Relaxed structures: Fm-3m MgO(100) on F-43m CuCl(110)

9 cells of MgO(100) on 4 of CuCl(110), with [01-2] along [1-1-1]; the film is strained by +4.0% and −2.0% in the plane and −0.4% along its normal. The learned potential PET-MAD placed the film on the substrate, for up to three pairs of terminations. DFT then relaxed up to 6 Å on each side of the interface, with the rest of the substrate held and the rest of the film rigid, and the same atoms of each slab alone.

The interface (48 Cl, 48 Cu, 81 Mg and 81 O atoms), relaxed in r2SCAN+rVV10:
258
Lattice="7.5365 5.3291 0 -7.5365 5.3291 0 0 0 53.76" pbc="T T F"
Cl -3.757 3.621 6.586
Cl 0.012 3.621 6.586
Cl 3.78 3.621 6.586
Cl 0.012 8.95 6.586
Cu -1.87 2.866 7.651
Cu 1.899 2.866 7.651
Cu -1.87 8.195 7.651
Cu 1.899 8.195 7.651
Cu -3.753 4.483 8.623
Cu 0.015 4.483 8.623
Cu 3.783 4.483 8.623
Cu 0.015 9.812 8.623
Cl -5.646 6.169 8.726
Cl -1.877 6.169 8.726
Cl 1.891 6.169 8.726
Cl 5.659 6.169 8.726
Cu -1.888 2.542 10.193
Cu 1.88 2.542 10.193
Cu -1.888 7.871 10.193
Cu 1.88 7.871 10.193
Cl -3.769 3.783 10.758
Cl -0.001 3.783 10.758
Cl 3.767 3.783 10.758
Cl -0.001 9.112 10.758
Cu 0 0 12.447
Cl -1.884 1.332 12.447
Cl 1.884 1.332 12.447
Cu -3.768 5.329 12.447
Cu 0 5.329 12.447
Cu 3.768 5.329 12.447
Cl -1.884 6.661 12.447
Cl 1.884 6.661 12.447
Cu -1.884 2.665 14.331
Cu 1.884 2.665 14.331
Cl -3.768 3.997 14.331
Cl 0 3.997 14.331
Cl 3.768 3.997 14.331
Cu -1.884 7.994 14.331
Cu 1.884 7.994 14.331
Cl 0 9.326 14.331
Cu 0 0 16.215
Cl -1.884 1.332 16.215
Cl 1.884 1.332 16.215
Cu -3.768 5.329 16.215
Cu 0 5.329 16.215
Cu 3.768 5.329 16.215
Cl -1.884 6.661 16.215
Cl 1.884 6.661 16.215
Cu -1.884 2.665 18.099
Cu 1.884 2.665 18.099
Cl -3.768 3.997 18.099
Cl 0 3.997 18.099
Cl 3.768 3.997 18.099
Cu -1.884 7.994 18.099
Cu 1.884 7.994 18.099
Cl 0 9.326 18.099
Cu 0 0 19.983
Cl -1.884 1.332 19.983
Cl 1.884 1.332 19.983
Cu -3.768 5.329 19.983
Cu 0 5.329 19.983
Cu 3.768 5.329 19.983
Cl -1.884 6.661 19.983
Cl 1.884 6.661 19.983
Cu -1.884 2.665 21.867
Cu 1.884 2.665 21.867
Cl -3.768 3.997 21.867
Cl 0 3.997 21.867
Cl 3.768 3.997 21.867
Cu -1.884 7.994 21.867
Cu 1.884 7.994 21.867
Cl 0 9.326 21.867
Cl -5.658 6.433 23.532
Cl -1.887 6.442 23.547
Cl 1.883 6.429 23.53
Cl 5.647 6.42 23.513
Cu -3.784 5.169 24.088
Cu -0.016 5.166 24.097
Cu 3.753 5.151 24.107
Cu -0.015 10.484 24.099
Cu -1.827 1.749 25.629
Cl -3.723 3.472 25.569
Cl 0.043 3.479 25.589
Cl 3.805 3.474 25.616
Cl 0.039 8.798 25.597
Cu 1.913 1.78 25.655
Cu -1.832 7.131 25.676
Cu 1.96 7.112 25.65
Cu 0.031 0.151 26.657
Cu -3.735 5.468 26.654
Cu 0.065 5.493 26.657
Cu 3.831 5.501 26.659
Cl -5.609 6.234 27.682
Cl -1.842 6.202 27.683
Cl 1.942 6.267 27.686
Cl 5.71 6.3 27.685
Mg -1.044 2.102 30.55
O 1.046 2.402 30.515
O -1.461 4.168 30.502
O 2.729 4.758 30.507
O 6.917 5.353 30.51
O -3.971 5.947 30.513
Mg -1.881 6.248 30.544
O 0.211 6.539 30.514
Mg 2.305 6.84 30.544
O 4.394 7.133 30.517
O -2.301 8.325 30.506
O 1.887 8.912 30.5
Mg 3.143 2.692 30.553
Mg -3.555 3.875 30.556
Mg 0.631 4.466 30.559
Mg 4.819 5.058 30.559
Mg -6.067 5.653 30.551
Mg -0.205 8.612 30.553
O -1.044 2.099 32.621
Mg 1.049 2.396 32.617
O 3.144 2.692 32.621
O -3.556 3.876 32.621
Mg -1.463 4.172 32.615
O 0.631 4.469 32.623
Mg 2.725 4.765 32.617
O 4.819 5.06 32.623
Mg 6.914 5.357 32.617
O -6.067 5.652 32.621
Mg -3.973 5.949 32.616
O -1.881 6.245 32.619
Mg 0.212 6.541 32.616
O 2.305 6.837 32.619
Mg 4.398 7.133 32.617
Mg -2.299 8.317 32.616
O -0.205 8.613 32.621
Mg 1.887 8.909 32.615
Mg -1.044 2.1 34.707
O 1.05 2.396 34.704
Mg 3.144 2.692 34.707
Mg -3.556 3.876 34.707
O -1.462 4.172 34.704
Mg 0.631 4.468 34.707
O 2.725 4.764 34.704
Mg 4.819 5.06 34.707
O 6.912 5.356 34.704
Mg -6.067 5.652 34.707
O -3.974 5.948 34.704
Mg -1.881 6.244 34.707
O 0.212 6.541 34.704
Mg 2.306 6.837 34.707
O 4.399 7.133 34.704
O -2.299 8.317 34.704
Mg -0.206 8.613 34.707
O 1.887 8.909 34.704
O -1.043 2.099 36.792
Mg 1.05 2.395 36.792
O 3.144 2.691 36.792
O -3.556 3.876 36.792
Mg -1.462 4.172 36.792
O 0.631 4.468 36.792
Mg 2.725 4.764 36.792
O 4.818 5.06 36.792
Mg 6.912 5.356 36.792
O -6.068 5.652 36.792
Mg -3.974 5.948 36.792
O -1.881 6.244 36.792
Mg 0.213 6.54 36.792
O 2.306 6.836 36.792
Mg 4.4 7.132 36.792
Mg -2.3 8.317 36.792
O -0.206 8.613 36.792
Mg 1.888 8.909 36.792
Mg -1.043 2.099 38.876
O 1.05 2.395 38.876
Mg 3.144 2.691 38.876
Mg -3.556 3.876 38.876
O -1.462 4.172 38.876
Mg 0.631 4.468 38.876
O 2.725 4.764 38.876
Mg 4.818 5.06 38.876
O 6.912 5.356 38.876
Mg -6.068 5.652 38.876
O -3.974 5.948 38.876
Mg -1.881 6.244 38.876
O 0.213 6.54 38.876
Mg 2.306 6.836 38.876
O 4.4 7.132 38.876
O -2.3 8.317 38.876
Mg -0.206 8.613 38.876
O 1.888 8.909 38.876
O -1.043 2.099 40.96
Mg 1.05 2.395 40.96
O 3.144 2.691 40.96
O -3.556 3.876 40.96
Mg -1.462 4.172 40.96
O 0.631 4.468 40.96
Mg 2.725 4.764 40.96
O 4.818 5.06 40.96
Mg 6.912 5.356 40.96
O -6.068 5.652 40.96
Mg -3.974 5.948 40.96
O -1.881 6.244 40.96
Mg 0.213 6.54 40.96
O 2.306 6.836 40.96
Mg 4.4 7.132 40.96
Mg -2.3 8.317 40.96
O -0.206 8.613 40.96
Mg 1.888 8.909 40.96
Mg -1.045 2.099 43.045
O 1.049 2.394 43.029
Mg 3.142 2.691 43.045
Mg -3.557 3.875 43.045
O -1.463 4.171 43.029
Mg 0.63 4.468 43.045
O 2.724 4.763 43.029
Mg 4.817 5.06 43.045
O 6.911 5.355 43.029
Mg -6.069 5.652 43.045
O -3.975 5.947 43.029
Mg -1.882 6.244 43.045
O 0.211 6.539 43.029
Mg 2.305 6.836 43.045
O 4.398 7.131 43.029
O -2.301 8.316 43.029
Mg -0.207 8.612 43.045
O 1.886 8.908 43.029
O -1.045 2.098 45.11
Mg 1.05 2.395 45.128
O 3.142 2.691 45.11
O -3.557 3.875 45.11
Mg -1.462 4.172 45.128
O 0.63 4.467 45.11
Mg 2.725 4.764 45.128
O 4.817 5.059 45.11
Mg 6.912 5.356 45.128
O -6.069 5.651 45.11
Mg -3.974 5.948 45.128
O -1.882 6.243 45.11
Mg 0.213 6.54 45.128
O 2.305 6.835 45.11
Mg 4.4 7.132 45.128
Mg -2.3 8.316 45.128
O -0.207 8.612 45.11
Mg 1.888 8.909 45.128
Mg -1.043 2.099 47.202
O 1.05 2.394 47.221
Mg 3.144 2.691 47.202
Mg -3.555 3.875 47.202
O -1.462 4.171 47.221
Mg 0.632 4.467 47.202
O 2.725 4.763 47.221
Mg 4.819 5.059 47.202
O 6.912 5.355 47.221
Mg -6.067 5.651 47.202
O -3.974 5.947 47.221
Mg -1.88 6.243 47.202
O 0.213 6.539 47.221
Mg 2.307 6.836 47.202
O 4.4 7.131 47.221
O -2.299 8.316 47.221
Mg -0.205 8.612 47.202
O 1.888 8.908 47.221

The strained slab of Fm-3m MgO(100) alone (81 Mg and 81 O atoms), relaxed in r2SCAN+rVV10:
162
Lattice="7.5365 5.3291 0 -7.5365 5.3291 0 0 0 30.24" pbc="T T F"
Mg -1.041 2.095 6.795
O 1.053 2.392 6.753
Mg 3.146 2.688 6.795
Mg -3.553 3.872 6.795
O -1.459 4.168 6.753
Mg 0.634 4.464 6.795
O 2.728 4.76 6.753
Mg 4.821 5.056 6.795
O 6.914 5.352 6.753
Mg -6.065 5.648 6.795
O -3.972 5.944 6.753
Mg -1.878 6.24 6.795
O 0.215 6.536 6.753
Mg 2.309 6.832 6.795
O 4.402 7.128 6.753
O -2.297 8.313 6.753
Mg -0.203 8.609 6.795
O 1.89 8.905 6.753
O -1.041 2.095 8.866
Mg 1.053 2.392 8.859
O 3.146 2.688 8.866
O -3.553 3.872 8.866
Mg -1.459 4.168 8.859
O 0.634 4.464 8.866
Mg 2.728 4.76 8.859
O 4.821 5.056 8.866
Mg 6.915 5.352 8.859
O -6.065 5.648 8.866
Mg -3.972 5.944 8.859
O -1.878 6.24 8.866
Mg 0.215 6.536 8.859
O 2.309 6.832 8.866
Mg 4.402 7.129 8.859
Mg -2.297 8.313 8.859
O -0.203 8.609 8.866
Mg 1.89 8.905 8.859
O 1.053 2.392 10.95
O -1.459 4.168 10.95
O 2.728 4.76 10.95
O 6.915 5.352 10.95
O -3.972 5.944 10.95
O 0.215 6.536 10.95
O 4.402 7.129 10.95
O -2.297 8.313 10.95
O 1.89 8.905 10.95
Mg -1.041 2.095 10.95
Mg 3.146 2.688 10.95
Mg -3.553 3.872 10.95
Mg 0.634 4.464 10.95
Mg 4.821 5.056 10.95
Mg -6.065 5.648 10.95
Mg -1.878 6.24 10.95
Mg 2.309 6.832 10.95
Mg -0.203 8.609 10.95
O -1.041 2.096 13.037
Mg 1.053 2.392 13.037
O 3.146 2.688 13.037
O -3.553 3.872 13.037
Mg -1.459 4.168 13.037
O 0.634 4.464 13.037
Mg 2.728 4.76 13.037
O 4.821 5.056 13.037
Mg 6.914 5.352 13.037
O -6.065 5.648 13.037
Mg -3.972 5.944 13.037
O -1.878 6.24 13.037
Mg 0.215 6.537 13.037
O 2.309 6.833 13.037
Mg 4.402 7.129 13.037
Mg -2.297 8.313 13.037
O -0.203 8.609 13.037
Mg 1.89 8.905 13.037
Mg -1.041 2.096 15.12
O 1.053 2.392 15.12
Mg 3.146 2.688 15.12
Mg -3.553 3.872 15.12
O -1.459 4.168 15.12
Mg 0.634 4.464 15.12
O 2.728 4.76 15.12
Mg 4.821 5.056 15.12
O 6.914 5.352 15.12
Mg -6.065 5.648 15.12
O -3.972 5.944 15.12
Mg -1.878 6.24 15.12
O 0.215 6.537 15.12
Mg 2.309 6.833 15.12
O 4.402 7.129 15.12
O -2.297 8.313 15.12
Mg -0.203 8.609 15.12
O 1.89 8.905 15.12
O -1.041 2.096 17.204
Mg 1.053 2.392 17.204
O 3.146 2.688 17.204
O -3.553 3.872 17.204
Mg -1.459 4.168 17.204
O 0.634 4.464 17.204
Mg 2.728 4.76 17.204
O 4.821 5.056 17.204
Mg 6.914 5.352 17.204
O -6.065 5.648 17.204
Mg -3.972 5.944 17.204
O -1.878 6.24 17.204
Mg 0.215 6.537 17.204
O 2.309 6.833 17.204
Mg 4.402 7.129 17.204
Mg -2.297 8.313 17.204
O -0.203 8.609 17.204
Mg 1.89 8.905 17.204
Mg -1.042 2.095 19.289
O 1.052 2.391 19.273
Mg 3.145 2.687 19.289
Mg -3.554 3.872 19.289
O -1.461 4.167 19.273
Mg 0.633 4.464 19.289
O 2.726 4.759 19.273
Mg 4.82 5.056 19.289
O 6.913 5.352 19.273
Mg -6.066 5.648 19.289
O -3.973 5.944 19.273
Mg -1.879 6.24 19.289
O 0.214 6.536 19.273
Mg 2.308 6.832 19.289
O 4.401 7.128 19.273
O -2.298 8.312 19.273
Mg -0.205 8.609 19.289
O 1.889 8.904 19.273
O -1.042 2.095 21.354
Mg 1.053 2.392 21.372
O 3.145 2.687 21.354
O -3.554 3.871 21.354
Mg -1.459 4.168 21.372
O 0.633 4.463 21.354
Mg 2.728 4.76 21.372
O 4.82 5.055 21.354
Mg 6.915 5.352 21.372
O -6.066 5.647 21.354
Mg -3.972 5.944 21.372
O -1.879 6.24 21.354
Mg 0.215 6.536 21.372
O 2.307 6.832 21.354
Mg 4.402 7.128 21.372
Mg -2.297 8.313 21.372
O -0.205 8.608 21.354
Mg 1.89 8.905 21.372
Mg -1.04 2.095 23.446
Mg 3.147 2.687 23.446
Mg -3.552 3.871 23.446
Mg 0.635 4.463 23.446
Mg 4.822 5.055 23.446
Mg -6.064 5.648 23.446
Mg -1.877 6.24 23.446
Mg 2.31 6.832 23.446
Mg -0.203 8.608 23.446
O 1.053 2.391 23.465
O -1.459 4.167 23.465
O 2.728 4.759 23.465
O 6.915 5.351 23.465
O -3.971 5.943 23.465
O 0.216 6.536 23.465
O 4.403 7.128 23.465
O -2.296 8.312 23.465
O 1.891 8.904 23.465
